Relaxed crystal structures

SiP2 (Pa-3), relaxed in r2SCAN+rVV10:
{"group": "Pa-3", "cell": {"a": 5.714}, "sites": [["Si", "4a", 0, 0, 0], ["P", "8c", 0.3912, 0.3912, 0.3912]]}

SiP2 (Pnnm), relaxed in r2SCAN+rVV10:
{"group": "Pnnm", "cell": {"a": 4.707, "b": 5.764, "c": 3.529}, "sites": [["Si", "2a", 0, 0, 0], ["P", "4g", 0.1843, 0.3893, 0]]}

SiP2 (P-3m1), relaxed in r2SCAN+rVV10:
{"group": "P-3m1", "cell": {"a": 3.483, "c": 4.294}, "sites": [["Si", "1a", 0, 0, 0], ["P", "2d", "1/3", "2/3", 0.3164]]}

SiP2 (R3), relaxed in r2SCAN+rVV10:
{"group": "R3", "cell": {"a": 8.086, "c": 10.043}, "sites": [["P", "3a", 0, 0, 0.012], ["Si", "9b", 0.1666, 0.3349, 0.3439], ["Si", "3a", 0, 0, 0.3999], ["P", "3a", 0, 0, 0.6211], ["P", "9b", 0.2401, 0.9791, 0.8806], ["P", "9b", 0.7593, 0.0233, 0.1428]]}

SiP2 (P-42m), relaxed in r2SCAN+rVV10:
{"group": "P-42m", "cell": {"a": 5.029, "c": 15.079}, "sites": [["Si", "1d", 0.5, 0.5, 0], ["Si", "4m", 0, 0.5, 0.1684], ["Si", "2f", 0.5, 0, 0.5], ["P", "2h", 0.5, 0.5, 0.3323], ["P", "4n", 0.2262, 0.2262, 0.077], ["P", "4n", 0.2198, 0.2198, 0.4082], ["P", "4n", 0.2128, 0.2128, 0.739]]}

SiP2 (P-42m), relaxed in r2SCAN+rVV10:
{"group": "P-42m", "cell": {"a": 5.079, "c": 14.829}, "sites": [["Si", "1d", 0.5, 0.5, 0], ["Si", "4m", 0, 0.5, 0.1699], ["P", "2f", 0.5, 0, 0.5], ["Si", "2h", 0.5, 0.5, 0.339], ["P", "4n", 0.2271, 0.2271, 0.077], ["P", "4n", 0.2178, 0.2178, 0.411], ["P", "4n", 0.226, 0.226, 0.736]]}

SiP2 (R-3m), relaxed in r2SCAN+rVV10:
{"group": "R-3m", "cell": {"a": 3.617, "c": 13.505}, "sites": [["Si", "3a", 0, 0, 0], ["P", "6c", 0, 0, 0.4211]]}

SiP2 (P-42m), relaxed in r2SCAN:
{"group": "P-42m", "cell": {"a": 5.046, "c": 15.136}, "sites": [["Si", "1d", 0.5, 0.5, 0], ["Si", "4m", 0, 0.5, 0.1683], ["Si", "2f", 0.5, 0, 0.5], ["P", "2h", 0.5, 0.5, 0.3323], ["P", "4n", 0.2273, 0.2273, 0.0773], ["P", "4n", 0.2207, 0.2207, 0.4087], ["P", "4n", 0.2141, 0.2141, 0.7394]]}

SiP2 (Cmm2), relaxed in r2SCAN+rVV10:
{"group": "Cmm2", "cell": {"a": 7.131, "b": 21.323, "c": 5.007}, "sites": [["Si", "2b", 0, 0.5, 0], ["Si", "8f", 0.2522, 0.084, 0.5057], ["Si", "4c", 0.25, 0.25, 0.5075], ["P", "4e", 0, 0.166, -0.003], ["P", "4e", 0, 0.0759, 0.2297], ["P", "4e", 0, 0.2568, 0.2302], ["P", "4e", 0, 0.408, 0.229], ["P", "4d", 0.2231, 0, 0.7772], ["P", "8f", 0.2067, 0.333, 0.7858]]}

SiP2 (P2), relaxed in r2SCAN+rVV10:
{"group": "P2", "cell": {"a": 5.027, "b": 5.038, "c": 15.072, "beta": 90.06}, "sites": [["P", "1a", 0, 0, 0], ["P", "1c", 0.5, 0.5126, 0], ["Si", "2e", 0.2488, 0.2574, 0.0935], ["Si", "2e", 0.7452, 0.7611, 0.0959], ["P", "2e", 0.4686, 0.9839, 0.1864], ["P", "2e", 0.0226, 0.5318, 0.1839], ["Si", "2e", 0.7478, 0.2598, 0.2603], ["P", "2e", 0.0229, 0.9793, 0.3324], ["P", "2e", 0.4705, 0.5369, 0.3326], ["P", "2e", 0.2783, 0.2323, 0.4268], ["P", "2e", 0.7225, 0.7874, 0.4288], ["Si", "1b", 0, 0.5066, 0.5]]}

SiP2 (C2), relaxed in r2SCAN+rVV10:
{"group": "C2", "cell": {"a": 11.198, "b": 5.133, "c": 7.982, "beta": 99.08}, "sites": [["P", "2a", 0, 0, 0], ["Si", "4c", 0.7853, 0.507, 0.8565], ["Si", "4c", 0.8636, -0.0114, 0.5694], ["P", "4c", 0.9415, 0.268, 0.7858], ["P", "4c", 0.7055, 0.7681, 0.6435], ["P", "2b", 0, 0.7258, 0.5], ["P", "4c", 0.1331, 0.7342, 0.9062]]}

SiP2 (I-42m), relaxed in r2SCAN+rVV10:
{"group": "I-42m", "cell": {"a": 5.043, "c": 30.122}, "sites": [["Si", "2b", 0, 0, 0.5], ["Si", "8h", 0, 0.5, 0.0842], ["Si", "4d", 0, 0.5, 0.25], ["P", "4e", 0, 0, 0.167], ["P", "8i", 0.2297, 0.2297, 0.0386], ["P", "8i", 0.226, 0.226, 0.3696], ["P", "8i", 0.2243, 0.2243, 0.7041]]}

SiP2 (Pnma), relaxed in r2SCAN+rVV10:
{"group": "Pnma", "cell": {"a": 9.384, "b": 3.598, "c": 5.818}, "sites": [["Si", "4c", 0.1309, 0.25, 0.6635], ["P", "4c", 0.0339, 0.25, 0.2818], ["P", "4c", 0.2131, 0.25, 0.0529]]}
